Tetragonal NiAg2SnTe4 from first principles

This crystal was built from MgAg2SnTe4 (I-42m; itself a constructed crystal) by replacing Mg by Ni.

Method
Structure relaxed by r2SCAN in our DFT code. Also run on that structure: the hybrid HSE06 (our DFT code). Relaxed separately: PBEsol (our DFT code) and the machine-learned potential SevenNet-l3i5.

Computing times, on virtual CPUs of a shared Intel Xeon server
Method | k-points | One run
r2SCAN (our DFT code) | 8×8×8 | 3.2 min on 2 CPUs
r2SCAN (VASP) | 8×8×8 | not given
PBEsol (our DFT code) | 8×8×8 | 3.3 min on 1 CPU
MS0 (VASP) | 8×8×8 | not given
r2SCAN (our DFT code, second run) | 8×8×8 | 8.2 min on 2 CPUs
HSE06 (our DFT code) | 8×8×8 | 3.4 min on 16 CPUs
SevenNet-l3i5 | n/a | under 1 s on 1 CPU
PBEsol+DMFT (w2dynamics) | 6×6×6 | not given
One run is the wall time to compute the 8-atom cell from scratch, at fixed geometry with those k-points, plus any analysis of its bands, orbitals and charges, which differs between methods. DMFT's k-points and times are for primitive cells, which can have fewer atoms, and one run covers its bands and all the iterations of its loop.

The properties listed below are for a state with no moment on Ni. HSE06 tends to make a metal's bands too wide and its moments too large, so a GGA is often nearer to measurement. The density of states is a broadened average over interpolated bands, and can be 20% or more from the value at the Fermi level itself. A review of the runs doubts the band gap, density of states and formation energy from HSE06 (our DFT code), as the run may have ended in a false, metastable or unconverged electronic or spin state.

Structure
The crystal is tetragonal (I-42m). Its primitive cell in fractional coordinates:
a, b, c = 7.793, 7.793, 7.793 Å; α, β, γ = 133.85°, 133.85°, 67.32°
Ni 0 0 0
Ag 0.25 0.75 0.5
Ag 0.75 0.25 0.5
Sn 0.5 0.5 0
Te 0.1051 0.658 0
Te 0.342 0.342 0.4471
Te 0.658 0.1051 0
Te 0.8949 0.8949 0.5529

Properties
Property | Method and value
Formation energy (eV/atom) | r2SCAN gives −0.107, PBEsol gives −0.051, SevenNet-l3i5 gives −0.124
Volume per atom (Å³) | r2SCAN gives 30.26, PBEsol gives 29.30, SevenNet-l3i5 gives 30.64
Bulk modulus (GPa) | SevenNet-l3i5 gives 47
Density of states at E_F (states/eV per atom) | r2SCAN gives 0.67, HSE06 gives 0.58, PBEsol gives 0.62

It has no band gap in r2SCAN, and the states at the Fermi level are mainly Te p and Ni d. It has none in HSE06 either. Dynamical mean-field theory (PBEsol+DMFT in w2dynamics; U = 8.5 eV and J = 0.93 eV on Ni d; a static U of 2 eV on Te p) describes the paramagnet at 600 K. Such results depend on U and J, and some true Mott insulators stay metals. The paramagnet is a Fermi liquid. It has a mass enhancement of 1.5 and no large unscreened d moment.

Stability
At 0 K, SevenNet-l3i5 finds no imaginary vibration in a supercell of 64 atoms.